Relaxed point defects in TlKSnSe5 (I4/mcm)

Each is one defect in a periodic cell, named by the atoms that it adds and removes. Nearby atoms may have rearranged, and its site needn't be the most stable one. Unless it was free, the lattice is the bulk crystal's, which may come from another functional.

One Tl vacancy (K8Se40Sn8Tl7, charge -1), relaxed in r2SCAN+rVV10:
63
Lattice="-7.9124 -7.9124 0 7.9124 -7.9124 0 0 0 14.0264" pbc="T T T"
K -3.954 -11.868 0.001
Se -0.031 -11.88 0.014
Se -3.956 -7.871 0.002
Se 3.974 -7.945 0.022
Se 0.038 -3.948 0.014
K -7.898 -7.91 0.229
Se -1.39 -13.253 1.822
Se 2.608 -6.556 1.815
Se -5.311 -6.485 1.804
Se -1.342 -5.32 1.822
Se 1.363 -10.511 1.882
Se -2.585 -9.261 1.877
Se 5.361 -9.293 1.907
Se 1.4 -2.576 1.885
Sn 0.003 -11.947 3.5
Sn -4 -7.872 3.485
Tl 0.004 -7.887 3.501
Sn 4.008 -7.871 3.511
Tl -3.949 -3.969 3.501
Tl 3.96 -3.97 3.5
Sn 0.004 -3.939 3.506
Se -1.358 -10.507 5.114
Se -5.353 -9.295 5.088
Se 2.592 -9.261 5.116
Se -1.395 -2.571 5.119
Se 1.398 -13.249 5.183
Se -2.6 -6.558 5.181
Se 5.318 -6.491 5.199
Se 1.353 -5.325 5.181
K 0 0 6.773
Se 0.04 -11.88 6.986
K -3.967 -11.85 7.004
Se -3.965 -7.947 6.979
K 0.007 -7.917 7.01
Se 3.967 -7.87 6.998
K -3.949 -3.951 7.002
Se -0.031 -3.948 6.995
Se -1.366 -10.497 8.83
Se -5.344 -9.294 8.826
Se 2.6 -9.296 8.837
Se -1.362 -2.563 8.828
Se 1.382 -13.252 8.89
Se -2.582 -6.548 8.881
Se 5.344 -6.534 8.893
Se 1.378 -5.326 8.897
Tl -3.957 -11.845 10.516
Sn 0.002 -11.845 10.514
Tl 3.963 -11.845 10.514
Sn -3.961 -7.944 10.504
Tl 0.003 -7.941 10.515
Sn 3.967 -7.945 10.519
Sn 0.004 -3.921 10.518
Tl 0.004 -0.021 10.516
Se -1.378 -13.256 12.133
Se -5.337 -6.533 12.128
Se 2.589 -6.547 12.142
Se -1.375 -5.328 12.132
Se 1.372 -10.499 12.201
Se -2.598 -9.294 12.193
Se 5.352 -9.294 12.196
Se 1.373 -2.56 12.201
K 0 -7.914 14.02
K -3.935 -3.936 14.025

One Tl vacancy (K8Se40Sn8Tl7, charge -3), relaxed in r2SCAN+rVV10:
63
Lattice="-7.9124 -7.9124 0 7.9124 -7.9124 0 0 0 14.0264" pbc="T T T"
Se -0.02 -11.869 0.01
Se 3.971 -7.934 0.021
K -0.037 -7.813 0.008
K -3.822 -3.951 0.016
Se 0.108 -3.944 0.045
K 0.059 -0.086 0.208
Se -1.378 -13.256 1.805
Se -2.587 -9.271 1.845
Se -5.309 -6.475 1.777
Se 2.599 -6.547 1.826
Se 1.369 -10.498 1.855
Se 5.371 -9.265 1.925
Se 1.37 -2.631 1.898
Se -1.477 -5.443 2.031
Sn 0.017 -11.934 3.478
Tl -0.031 -7.865 3.501
Sn 3.983 -7.872 3.533
Sn -3.939 -7.817 3.477
Tl -3.915 -3.986 3.503
Sn -0.044 -4 3.517
Tl 3.915 -3.919 3.497
Se -2.462 -6.426 4.973
Se -1.357 -10.522 5.109
Se -5.312 -9.257 5.066
Se 2.587 -9.274 5.149
Se 1.389 -13.264 5.166
Se 5.298 -6.477 5.213
Se 1.366 -5.332 5.21
Se -1.388 -2.571 5.151
K -7.838 -7.945 6.798
Se -3.991 -8.014 6.949
Se 0.036 -11.889 6.984
K -4.01 -11.728 7.019
K -0.093 -7.894 6.99
Se 3.953 -7.888 7.002
K -3.919 -4.068 6.988
Se -0.029 -3.956 7.004
Se -1.356 -10.499 8.828
Se 2.604 -9.319 8.831
Se -1.37 -2.573 8.824
Se 1.387 -13.248 8.895
Se -2.635 -6.609 8.871
Se 5.325 -6.532 8.871
Se 1.378 -5.34 8.891
Se -5.501 -9.427 9.048
Tl -3.968 -11.829 10.512
Sn 0.011 -11.84 10.527
Sn -4.018 -7.995 10.495
Tl -0.074 -7.875 10.511
Sn 3.964 -7.947 10.505
Tl -3.872 -4.001 10.515
Sn 0.062 -3.875 10.53
Tl 0.003 -0.027 10.516
Se 1.518 -2.425 11.987
Se 2.583 -6.558 12.139
Se -5.326 -6.516 12.139
Se -1.317 -5.286 12.134
Se -1.366 -13.245 12.156
Se 1.38 -10.483 12.205
Se -2.592 -9.293 12.194
Se 5.349 -9.286 12.201
Se -3.958 -7.862 14.02
K 3.863 -3.937 14.005

One Tl vacancy (K8Se40Sn8Tl7, charge -2, atomic moments summing to 0.6 μB), relaxed in r2SCAN+rVV10:
63
Lattice="-7.9124 -7.9124 0 7.9124 -7.9124 0 0 0 14.0264" pbc="T T T"
Se -0.024 -11.871 0.01
Se 3.973 -7.938 0.024
K -3.869 -3.932 0.009
Se 0.067 -3.936 0.034
K 0.037 -0.039 0.219
Se -1.38 -13.252 1.812
Se 2.601 -6.552 1.822
Se -5.308 -6.477 1.787
Se 1.37 -10.499 1.867
Se -2.586 -9.27 1.86
Se 5.368 -9.275 1.922
Se -1.412 -5.385 1.94
Se 1.386 -2.598 1.9
Sn 0.015 -11.935 3.485
Tl -0.019 -7.874 3.5
Sn 3.99 -7.874 3.527
Sn -3.966 -7.842 3.475
Tl -3.926 -3.981 3.504
Sn -0.02 -3.971 3.519
Tl 3.943 -3.949 3.496
Se -1.358 -10.517 5.111
Se -5.34 -9.273 5.066
Se 2.588 -9.275 5.137
Se -2.522 -6.492 5.064
Se -1.39 -2.57 5.138
Se 1.393 -13.258 5.17
Se 5.3 -6.481 5.208
Se 1.364 -5.328 5.196
K -7.888 -7.92 6.783
Se 0.038 -11.886 6.983
K -3.994 -11.782 7.007
Se -3.986 -7.977 6.96
K -0.034 -7.91 6.999
Se 3.953 -7.882 7.002
K -3.928 -4.021 6.995
Se -0.031 -3.955 7.002
Se -1.36 -10.499 8.826
Se 2.605 -9.312 8.836
Se -1.367 -2.572 8.826
Se 1.386 -13.251 8.892
Se -5.436 -9.371 8.943
Se -2.612 -6.584 8.883
Se 5.33 -6.532 8.882
Se 1.379 -5.336 8.894
Tl -3.965 -11.834 10.512
Sn 0.007 -11.843 10.519
Sn -4.001 -7.98 10.502
Tl -0.036 -7.909 10.511
Sn 3.965 -7.945 10.513
Tl -3.91 -3.968 10.516
Sn 0.042 -3.892 10.521
Tl 0.005 -0.027 10.516
Se -1.368 -13.249 12.147
Se 2.584 -6.555 12.144
Se -5.329 -6.524 12.136
Se -1.343 -5.304 12.127
Se 1.455 -2.488 12.092
Se 1.377 -10.489 12.2
Se -2.596 -9.295 12.191
Se 5.351 -9.287 12.2
Se -3.957 -7.866 14.022
K -0.026 -7.867 14.024
K 3.919 -3.951 14.016

One Sn vacancy (K8Se40Sn7Tl8, charge -2), relaxed in r2SCAN+rVV10:
63
Lattice="-7.9124 -7.9124 0 7.9124 -7.9124 0 0 0 14.0264" pbc="T T T"
K 0.108 -8.012 0.025
K 7.84 -7.859 0.034
Se -0.01 -3.968 0.022
Se 3.957 -7.916 0.136
Se -0.016 -11.879 0.481
Se -1.461 -13.164 1.781
Se -5.355 -6.446 1.79
Se -1.341 -5.395 1.828
Se 1.352 -10.631 1.942
Se -2.568 -9.374 1.873
Se 2.621 -6.558 1.912
Se 1.354 -2.566 1.903
Se 5.346 -9.24 1.963
Sn -3.974 -7.887 3.365
Tl 0.002 -15.002 3.508
Tl -3.897 -11.871 3.521
Tl 3.896 -11.871 3.492
Tl 0 -8.515 3.507
Sn 0 -4.011 3.507
Sn 3.975 -7.886 3.646
Se -5.346 -9.24 5.049
Se -1.35 -10.632 5.07
Se 2.57 -9.372 5.14
Se -2.621 -6.559 5.1
Se -1.353 -2.566 5.11
Se 1.464 -13.166 5.237
Se 5.355 -6.447 5.222
Se 1.341 -5.394 5.186
Se 0.016 -11.879 6.533
Se -3.955 -7.918 6.874
K -3.895 -11.772 7.015
K -0.107 -8.012 6.987
K -7.84 -7.859 6.981
K -3.933 -3.991 7.043
Se 0.01 -3.968 6.992
Se 3.961 -7.92 7.156
Se -5.348 -9.312 8.762
Se -2.549 -6.514 8.819
Se -1.341 -2.562 8.816
Se 2.633 -9.242 8.874
Se 5.278 -6.578 8.93
Se 1.375 -5.328 8.884
Se 1.452 -13.312 9.043
Se -1.461 -10.405 9.023
Sn -3.951 -7.936 10.372
Tl 0 -15.776 10.52
Tl -3.912 -11.847 10.517
Sn 0.001 -11.845 10.52
Tl 3.912 -11.847 10.521
Tl 0.001 -7.99 10.519
Sn 0 -3.927 10.519
Sn 3.951 -7.936 10.666
Se -1.45 -13.311 11.997
Se 1.461 -10.404 12.016
Se -5.277 -6.578 12.108
Se -2.632 -9.242 12.163
Se 2.549 -6.514 12.218
Se -1.374 -5.328 12.155
Se 1.34 -2.564 12.224
Se 5.348 -9.311 12.277
Se -3.96 -7.92 13.881
K 3.897 -11.772 14.023
K 3.935 -3.993 13.996

One Sn vacancy (K8Se40Sn7Tl8, charge -4), relaxed in r2SCAN+rVV10:
63
Lattice="-7.9124 -7.9124 0 7.9124 -7.9124 0 0 0 14.0264" pbc="T T T"
K 3.833 -11.744 0.048
K 0.127 -8.029 0.029
K 7.828 -7.855 0.03
K 3.997 -4.004 0.008
Se 0.006 -3.947 0.03
Se 3.955 -7.929 0.106
Se -0.018 -11.872 0.427
Se -1.433 -13.26 1.732
Se -5.363 -6.495 1.785
Se -1.352 -5.342 1.809
Se 1.315 -10.528 1.901
Se -2.536 -9.319 1.868
Se 5.329 -9.266 1.947
Se 2.638 -6.55 1.877
Se 1.383 -2.579 1.898
Sn -3.97 -7.89 3.398
Tl 0 -15.281 3.506
Tl -3.516 -11.889 3.5
Tl 3.517 -11.889 3.512
Tl 0.001 -8.272 3.506
Sn 0.001 -3.989 3.506
Sn 3.971 -7.889 3.614
Se -1.315 -10.527 5.111
Se -5.328 -9.266 5.066
Se 2.538 -9.318 5.144
Se -2.639 -6.55 5.135
Se -1.383 -2.578 5.114
Se 5.363 -6.495 5.228
Se 1.352 -5.342 5.204
Se 1.434 -13.26 5.28
Se 0.019 -11.873 6.584
Se -3.955 -7.927 6.907
K -3.832 -11.744 6.965
K -0.127 -8.028 6.984
K -7.828 -7.856 6.982
K -3.997 -4.004 7.005
Se -0.005 -3.947 6.983
Se 3.939 -7.924 7.123
Se -5.351 -9.334 8.79
Se -2.56 -6.519 8.838
Se -1.37 -2.551 8.832
Se 2.606 -9.257 8.86
Se 5.276 -6.59 8.921
Se 1.373 -5.311 8.884
Se -1.475 -10.388 9.049
Se 1.445 -13.314 9.051
Sn -3.943 -7.962 10.399
Tl 0.001 -15.76 10.52
Tl -3.897 -11.865 10.516
Tl 3.897 -11.865 10.523
Sn 0 -11.837 10.519
Tl 0.001 -7.965 10.519
Sn 0 -3.908 10.52
Sn 3.945 -7.962 10.64
Se -1.445 -13.314 11.989
Se 1.475 -10.389 11.99
Se -5.274 -6.591 12.118
Se -2.605 -9.257 12.179
Se 5.352 -9.335 12.249
Se 2.561 -6.52 12.201
Se -1.373 -5.312 12.155
Se 1.371 -2.552 12.207
Se -3.937 -7.925 13.916

One Sn vacancy (K8Se40Sn7Tl8, charge -3, atomic moments summing to 0.7 μB), relaxed in r2SCAN+rVV10:
63
Lattice="-7.9124 -7.9124 0 7.9124 -7.9124 0 0 0 14.0264" pbc="T T T"
K 3.888 -11.758 0.014
K 0.119 -8.036 0.032
K 7.83 -7.84 0.036
Se -0.003 -3.958 0.026
Se 3.954 -7.925 0.128
Se -0.02 -11.879 0.451
Se -1.466 -13.196 1.749
Se -5.351 -6.455 1.786
Se -1.345 -5.378 1.823
Se 1.347 -10.598 1.913
Se -2.564 -9.359 1.865
Se 2.63 -6.558 1.898
Se 1.364 -2.568 1.903
Se 5.341 -9.249 1.96
Sn -3.974 -7.889 3.373
Tl 0 -15.1 3.507
Tl -3.759 -11.881 3.509
Tl 3.759 -11.881 3.504
Tl 0.001 -8.442 3.506
Sn 0 -4.004 3.506
Sn 3.974 -7.888 3.639
Se -1.346 -10.599 5.098
Se 2.565 -9.358 5.147
Se -5.34 -9.249 5.052
Se -2.629 -6.559 5.114
Se -1.363 -2.567 5.11
Se 5.352 -6.455 5.227
Se 1.345 -5.378 5.19
Se 1.468 -13.196 5.265
Se 0.02 -11.879 6.562
Se -3.954 -7.924 6.884
K -3.887 -11.757 6.999
K -0.119 -8.037 6.98
K -7.829 -7.84 6.976
K -3.941 -3.995 7.035
Se 0.004 -3.958 6.987
Se 3.953 -7.918 7.141
Se -5.357 -9.32 8.777
Se -2.549 -6.518 8.828
Se -1.347 -2.555 8.819
Se 2.627 -9.249 8.871
Se 5.273 -6.579 8.928
Se 1.37 -5.323 8.884
Se 1.452 -13.31 9.047
Se -1.47 -10.403 9.033
Sn -3.949 -7.947 10.381
Tl 0 -15.77 10.52
Tl -3.909 -11.851 10.516
Tl 3.909 -11.85 10.523
Sn 0 -11.84 10.52
Tl 0 -7.978 10.52
Sn 0 -3.918 10.52
Sn 3.95 -7.946 10.657
Se -1.451 -13.31 11.993
Se 1.471 -10.403 12.006
Se -5.272 -6.58 12.111
Se -2.626 -9.248 12.168
Se 2.55 -6.518 12.21
Se -1.37 -5.324 12.155
Se 1.348 -2.555 12.221
Se 5.357 -9.32 12.262
Se -3.952 -7.919 13.897
K 3.943 -3.995 14.004

One Se vacancy (K8Se39Sn8Tl8, charge -2), relaxed in r2SCAN+rVV10:
63
Lattice="-7.9124 -7.9124 0 7.9124 -7.9124 0 0 0 14.0264" pbc="T T T"
K -0.069 -15.747 0.002
K 3.872 -11.812 -0.001
Se -3.959 -7.914 -0.001
Se 3.953 -7.914 -0.001
Se -0.002 -3.956 0
Se -5.319 -6.537 1.82
Se 2.588 -6.538 1.826
Se -1.369 -5.341 1.816
Se -1.419 -13.289 1.918
Se 1.436 -10.424 1.938
Se -2.578 -9.282 1.888
Se 5.334 -9.292 1.886
Se 1.38 -2.585 1.88
Sn 0.012 -11.871 3.391
Tl -0.048 -15.708 3.5
Tl -3.869 -11.943 3.501
Tl 3.858 -11.831 3.5
Tl 0.07 -7.979 3.501
Sn -3.954 -7.883 3.52
Sn 3.944 -7.906 3.518
Sn 0.001 -3.987 3.499
Se -1.36 -10.496 5.114
Se -5.331 -9.287 5.131
Se -1.38 -2.592 5.129
Se 1.357 -13.224 5.167
Se 2.584 -9.284 5.182
Se -2.589 -6.526 5.194
Se 5.326 -6.544 5.184
Se 1.367 -5.335 5.195
Se -0.001 -11.869 7.011
K 3.929 -11.888 7.017
K -3.93 -11.848 7.008
K -7.89 -7.897 7.01
Se -3.955 -7.911 7.014
K -0.024 -7.929 7.016
Se 3.959 -7.909 7.013
Se -0.003 -3.958 7.014
Se -5.322 -9.297 8.83
Se 2.583 -9.282 8.844
Se 5.325 -6.543 8.841
Se -1.37 -2.579 8.831
Se 1.36 -13.242 8.91
Se -1.359 -10.511 8.857
Se -2.581 -6.536 8.899
Se 1.378 -5.323 8.898
Tl -3.861 -11.903 10.524
Tl 3.864 -11.793 10.526
Tl 0.049 -8.032 10.527
Sn -3.959 -7.941 10.509
Sn 3.965 -7.92 10.508
Tl 7.844 -7.848 10.523
Sn -0.003 -3.926 10.528
Sn -0.016 -11.869 10.629
Se -1.441 -13.318 12.078
Se 1.409 -10.456 12.113
Se -5.341 -6.543 12.139
Se 2.575 -6.534 12.14
Se -1.383 -5.328 12.147
Se -2.597 -9.292 12.206
Se 5.322 -9.29 12.198
Se 1.366 -2.572 12.209
K -3.874 -11.933 14.025
K 0.054 -7.994 14.024

One Se vacancy (K8Se39Sn8Tl8, charge -4), relaxed in r2SCAN+rVV10:
63
Lattice="-7.9124 -7.9124 0 7.9124 -7.9124 0 0 0 14.0264" pbc="T T T"
K -0.072 -15.65 0.005
K -3.77 -12.004 0.006
Se 0.019 -3.941 0.035
Se 3.902 -7.951 0.104
Se 0.154 -11.723 0.243
Se -5.345 -6.472 1.809
Se 1.383 -2.584 1.834
Se -1.167 -13.054 1.93
Se -2.54 -9.303 1.857
Se 5.319 -9.232 1.947
Se 2.609 -6.542 1.894
Se -1.4 -5.347 1.916
Sn 0.526 -11.352 3.219
Sn -3.899 -7.822 3.444
Tl 0.042 -15.526 3.529
Tl -3.72 -11.84 3.516
Tl -0.043 -7.861 3.49
Tl -3.934 -3.991 3.479
Sn 0.028 -3.955 3.502
Sn 3.927 -7.898 3.655
Se -2.384 -6.318 4.8
Se -1.323 -10.505 5.13
Se 2.478 -9.388 5.107
Se -5.26 -9.223 5.066
Se -1.385 -2.559 5.118
Se 1.395 -13.178 5.218
Se 5.342 -6.5 5.241
Se 1.382 -5.356 5.179
Se 0.002 -11.893 6.801
K -3.951 -11.669 7.026
K -0.227 -7.977 6.997
K -7.702 -7.905 7.025
Se -3.912 -7.91 6.975
K -3.964 -4.161 7.01
Se -0.04 -4.005 7.018
Se 3.939 -7.934 7.138
Se -1.395 -2.627 8.811
Se 2.603 -9.283 8.85
Se -2.655 -6.628 8.896
Se 5.262 -6.604 8.932
Se 1.31 -5.371 8.875
Se 1.381 -13.31 8.975
Se -1.463 -10.482 8.954
Se -5.58 -9.535 9.07
Sn -4.081 -8.068 10.437
Sn -0.081 -11.918 10.547
Tl -0.101 -7.986 10.512
Tl -4 -4.022 10.511
Tl 3.901 -3.972 10.527
Tl -0.039 -0.089 10.526
Sn 3.922 -7.966 10.632
Sn 0.015 -3.914 10.555
Se -1.564 -13.453 11.897
Se 1.396 -10.472 12.05
Se -5.343 -6.594 12.142
Se 1.431 -2.519 12.12
Se -2.659 -9.311 12.227
Se 2.497 -6.559 12.202
Se -1.381 -5.321 12.168
Se 5.304 -9.353 12.275
Se -3.964 -7.924 13.947
K 3.831 -11.849 14.017
K 0.013 -8.038 14.021

One Se vacancy (K8Se39Sn8Tl8, charge -5, atomic moments summing to 0.6 μB), relaxed in r2SCAN+rVV10:
63
Lattice="-7.9124 -7.9124 0 7.9124 -7.9124 0 0 0 14.0264" pbc="T T T"
K -0.127 -15.684 0.001
K 0.066 -8.055 0.005
K 4.1 -4.124 0.021
Se 0.015 -3.938 0.02
Se 3.891 -7.955 0.098
Se 0.191 -11.692 0.251
Se -2.537 -9.297 1.842
Se -5.331 -6.457 1.798
Se 1.387 -2.557 1.835
Se -1.14 -13.028 1.926
Se 5.293 -9.197 1.947
Se -1.392 -5.329 1.864
Se 2.542 -6.449 2.018
Sn 0.533 -11.34 3.261
Sn -3.874 -7.8 3.436
Tl 0.04 -15.518 3.527
Tl -3.71 -11.837 3.524
Tl -0.004 -7.85 3.485
Tl -3.907 -3.961 3.476
Sn 0.048 -3.974 3.482
Sn 3.906 -7.853 3.655
Se -2.362 -6.291 4.779
Se -5.247 -9.203 5.049
Se 2.488 -9.377 5.123
Se 1.447 -5.409 5.055
Se -1.362 -2.574 5.093
Se 1.401 -13.181 5.236
Se -1.316 -10.495 5.155
Se 5.357 -6.493 5.252
Se -0.001 -11.897 6.829
K -3.998 -11.65 7.026
K -7.687 -7.973 7.034
Se -3.926 -7.929 6.978
K -0.262 -7.92 6.988
K -3.914 -4.198 7.015
Se -0.026 -4.021 7.014
Se 3.937 -7.937 7.123
Se 2.584 -9.293 8.818
Se -1.465 -10.495 8.948
Se -2.676 -6.661 8.927
Se 5.256 -6.603 8.915
Se 1.282 -5.359 8.879
Se -1.471 -2.574 8.913
Se 1.365 -13.316 8.955
Se -5.611 -9.579 9.117
Sn -0.082 -11.928 10.548
Sn -4.112 -8.093 10.462
Tl -0.094 -7.979 10.511
Tl -3.977 -4.023 10.508
Tl 3.895 -4.018 10.536
Tl -0.066 -0.072 10.53
Sn 3.946 -8.02 10.609
Sn -0.017 -3.882 10.551
Se -1.566 -13.436 11.924
Se 1.398 -10.464 12.029
Se 5.379 -9.45 12.123
Se -2.668 -9.332 12.239
Se -5.351 -6.599 12.166
Se 2.514 -6.598 12.17
Se -1.373 -5.329 12.186
Se 1.415 -2.541 12.162
K 3.819 -11.77 14.012
Se -3.966 -7.931 13.96

One interstitial K atom (K9Se40Sn8Tl8, charge +1), loosely relaxed in r2SCAN+rVV10:
65
Lattice="-7.9124 -7.9124 0 7.9124 -7.9124 0 0 0 14.0264" pbc="T T T"
Se -0.035 -11.888 0.005
K 0.715 -8.022 0.02
Se 4.008 -7.914 0.006
Se -1.435 -13.197 1.854
Se 1.401 -10.552 1.897
Se 5.262 -9.34 1.887
Se -2.513 -9.222 1.894
Se 2.698 -6.44 1.89
Se -1.474 -5.35 1.859
Se 1.255 -2.68 1.874
Se -5.515 -6.362 2.13
Sn -0.086 -11.819 3.519
Tl 0.054 -7.875 3.504
Sn 3.992 -7.864 3.548
Tl 7.884 -7.906 3.517
Sn -4.019 -7.776 3.542
Tl 3.877 -3.964 3.547
Tl 3.907 -11.844 3.558
Sn -0.072 -4.036 3.559
Se -1.512 -10.33 4.949
Se -5.342 -9.26 5.137
Se 2.576 -9.231 5.159
Se -2.557 -6.511 5.206
Se 5.343 -6.467 5.2
Se 1.364 -5.338 5.22
Se -1.396 -2.58 5.156
Se 1.26 -13.17 5.253
Se 0.03 -11.896 7.019
K 3.955 -11.861 7.008
K -3.846 -11.768 7.014
K -0.068 -7.997 7.019
Se -3.95 -7.889 6.996
K 7.863 -7.943 7.004
Se 3.949 -7.831 7.023
Se 0.022 -3.946 7
Se 1.247 -13.173 8.784
Se -5.358 -9.259 8.807
Se 2.573 -9.236 8.799
Se -1.418 -2.569 8.799
Se -2.561 -6.508 8.871
Se 5.331 -6.485 8.913
Se 1.374 -5.331 8.867
Se -1.506 -10.357 9.039
Sn -0.094 -3.976 10.44
Sn -0.081 -11.8 10.519
Tl 3.872 -11.806 10.458
Tl 0.033 -7.921 10.54
Sn 3.959 -7.931 10.497
Sn -4.054 -7.812 10.46
Tl 3.835 -3.913 10.487
Tl -0.041 -0.068 10.504
Se -5.521 -6.358 11.863
Se -1.447 -13.22 12.118
Se -2.575 -9.255 12.131
Se 2.65 -6.461 12.092
Se -1.483 -5.335 12.091
Se 1.393 -10.568 12.187
Se 5.214 -9.371 12.213
Se 1.22 -2.677 12.192
K -5.234 -8.596 14.022
K 7.426 -7.78 14.017
Se -2.337 -7.71 14.022
K -4.075 -4.143 14.024
K 4.021 -4.101 14.009
Se -0.141 -4.049 14.015

One interstitial Tl atom (K8Se40Sn8Tl9, charge +1), loosely relaxed in r2SCAN+rVV10:
65
Lattice="-7.9124 -7.9124 0 7.9124 -7.9124 0 0 0 14.0264" pbc="T T T"
Se 0.045 -11.821 0.004
K 3.924 -11.814 0.007
K -3.866 -11.701 0
K 0.515 -7.987 0.016
Se 3.925 -7.874 -0.001
Se -1.383 -13.149 1.833
Se 2.704 -6.414 1.837
Se -1.228 -5.246 1.836
Se 1.458 -10.5 1.895
Se 5.247 -9.333 1.913
Se -5.421 -6.535 1.937
Se 1.457 -2.532 1.903
Se -2.413 -9.414 2.116
Sn 0.098 -11.921 3.5
Sn 3.962 -7.861 3.537
Tl 7.858 -7.914 3.495
Tl 0.054 -7.825 3.516
Tl -3.808 -3.959 3.533
Tl -3.88 -11.898 3.558
Sn -3.866 -7.957 3.556
Sn 0.095 -3.92 3.561
Se 1.538 -13.369 4.96
Se -5.33 -9.286 5.148
Se 2.593 -9.307 5.116
Se -1.233 -10.54 5.228
Se -2.535 -6.539 5.212
Se 5.353 -6.547 5.225
Se 1.445 -5.314 5.211
Se -1.342 -2.56 5.169
K 0.08 -15.713 7.001
K -3.939 -11.854 7.014
K 3.884 -11.929 7.006
Se -0.004 -11.801 7.015
Se -3.944 -7.916 7.017
K 0.076 -7.85 7.015
Se 3.979 -7.95 7.009
Se 0.03 -3.955 7.003
Se -1.235 -10.549 8.771
Se -5.339 -9.287 8.812
Se 2.587 -9.314 8.825
Se -1.335 -2.552 8.785
Se 5.349 -6.565 8.868
Se -2.541 -6.539 8.884
Se 1.437 -5.313 8.86
Se 1.524 -13.377 9.088
Tl -3.91 -11.875 10.466
Sn 0.1 -11.894 10.532
Sn -3.892 -8.002 10.466
Tl 7.841 -7.961 10.515
Tl 0.05 -7.887 10.517
Sn 3.933 -7.926 10.487
Tl -3.841 -3.901 10.467
Sn 0.08 -3.872 10.451
Se -2.434 -9.43 11.927
Se -5.436 -6.535 12.047
Se -1.396 -13.169 12.132
Se 2.656 -6.443 12.128
Se -1.255 -5.238 12.125
Se 1.454 -10.512 12.183
Se 5.2 -9.36 12.164
Se 1.454 -2.536 12.167
Se -5.526 -8.01 14.005
K 7.241 -7.818 14.01
Tl -2.678 -7.319 14.017
Se 0.114 -3.855 14.017

One interstitial Tl atom (K8Se40Sn8Tl9, charge +3), relaxed in r2SCAN+rVV10:
65
Lattice="-7.9124 -7.9124 0 7.9124 -7.9124 0 0 0 14.0264" pbc="T T T"
Se -3.934 -7.999 0.044
Se -1.544 -5.53 1.711
Se 1.331 -3.003 1.653
Se -1.422 -12.997 1.782
Se 1.476 -10.41 1.752
Se 2.517 -6.489 1.779
Se -2.508 -9.332 1.872
Se 5.313 -9.195 1.95
Se -5.255 -6.691 1.922
Tl -6.798 -8.879 3.322
Sn 0.041 -11.629 3.446
Sn -0.137 -4.291 3.422
Tl 3.946 -11.866 3.478
Tl 0.051 -7.911 3.475
Sn 3.699 -7.941 3.492
Tl 3.958 -3.956 3.475
Tl -0.856 -14.942 3.586
Sn -3.567 -7.759 3.569
Se 1.269 -13.215 5.042
Se -1.269 -2.588 4.958
Se -1.42 -10.421 5.127
Se 2.483 -9.416 5.149
Se 1.405 -5.376 5.143
Se -4.975 -9.201 5.246
Se 5.012 -6.47 5.217
Se -2.363 -6.329 5.272
Se 0.06 -3.953 6.909
Se -0.053 -11.858 6.968
K -7.863 -7.948 6.985
K 0.05 -7.937 7.015
K -3.939 -3.946 7
K -3.964 -11.836 7.058
Se 3.919 -8.078 7.103
Se -3.846 -7.652 7.161
Se -1.355 -2.566 8.74
Se 1.386 -13.247 8.801
Se -1.356 -10.483 8.778
Se -5.208 -9.169 8.798
Se 5.316 -6.609 8.832
Se 1.416 -5.347 8.801
Se 2.635 -9.348 8.871
Se -2.481 -6.502 9.002
Sn 0.007 -11.88 10.425
Sn -0.004 -3.957 10.371
Tl -3.945 -11.861 10.484
Tl 3.956 -11.842 10.504
Tl 0.07 -7.984 10.483
Tl -7.874 -7.948 10.486
Sn -3.903 -7.931 10.611
Sn 4.009 -7.945 10.558
Se -1.401 -5.429 11.962
Se -1.342 -13.23 12.091
Se 1.407 -10.523 12.134
Se 2.585 -6.532 12.109
Se -2.53 -9.33 12.226
Se -5.332 -6.567 12.192
Se 1.245 -2.667 12.191
Se 5.349 -9.287 12.254
Se -0.255 -4.049 13.816
K -3.923 -11.893 13.912
Se 0.157 -11.82 13.89
K -0.049 -15.747 13.993
K 0.027 -7.922 13.962
Se 3.97 -7.88 14.019
K -3.956 -3.978 13.984

One interstitial Tl atom (K8Se40Sn8Tl9, charge -1), loosely relaxed in r2SCAN+rVV10:
65
Lattice="-7.9124 -7.9124 0 7.9124 -7.9124 0 0 0 14.0264" pbc="T T T"
K 3.895 -11.83 0.046
K -3.893 -11.648 -0.001
K 0.366 -7.966 0.004
Se 3.951 -7.905 0.014
K 7.355 -7.754 0.034
Tl -2.916 -7.247 0.091
Se 2.706 -6.432 1.825
Se -1.395 -13.136 1.873
Se 1.462 -10.46 1.906
Se 5.297 -9.316 1.931
Se -1.26 -5.237 1.882
Se 1.423 -2.505 1.866
Se -2.446 -9.344 2.154
Se -5.347 -6.251 2.246
Sn 0.091 -11.872 3.505
Tl -7.81 -7.841 3.491
Tl 0.019 -7.825 3.533
Sn 3.988 -7.847 3.538
Tl -3.871 -11.815 3.554
Sn -3.908 -7.821 3.56
Tl -3.827 -3.957 3.61
Sn 0.116 -3.899 3.556
Se 2.598 -9.252 5.141
Se 1.409 -13.225 5.218
Se -1.245 -10.528 5.226
Se -5.299 -9.26 5.161
Se 5.359 -6.533 5.248
Se 1.489 -5.304 5.186
Se -1.265 -2.525 5.193
Se -2.495 -6.53 5.291
K -3.887 -11.856 7.023
Se 0.06 -11.893 6.982
K -7.869 -7.901 7.029
Se -3.914 -7.922 7.021
K 0.068 -7.921 7.03
Se 4.004 -7.929 7.023
K -3.955 -3.976 7.018
Se 0.073 -3.992 6.998
Se -1.35 -10.458 8.84
Se -5.304 -9.358 8.795
Se 2.623 -9.354 8.847
Se 1.469 -5.44 8.769
Se -1.37 -2.686 8.787
Se -2.529 -6.576 8.914
Se 5.37 -6.57 8.913
Se 1.461 -13.331 8.967
Sn 0.092 -4.052 10.422
Tl -3.908 -11.861 10.488
Sn 0.03 -11.854 10.45
Sn -3.85 -8.093 10.48
Tl 0.003 -7.989 10.52
Sn 3.948 -7.956 10.513
Tl -3.847 -3.988 10.499
Tl -0.02 -0.138 10.5
Se -5.423 -6.689 12.01
Se -1.362 -13.184 12.129
Se -2.418 -9.419 12.066
Se -1.314 -5.358 12.137
Se 1.379 -2.595 12.097
Se 1.434 -10.56 12.177
Se 5.253 -9.375 12.188
Se 2.654 -6.486 12.15
Se -5.472 -8.332 13.741
Se 0.044 -11.83 14
Se 0.059 -3.884 13.977
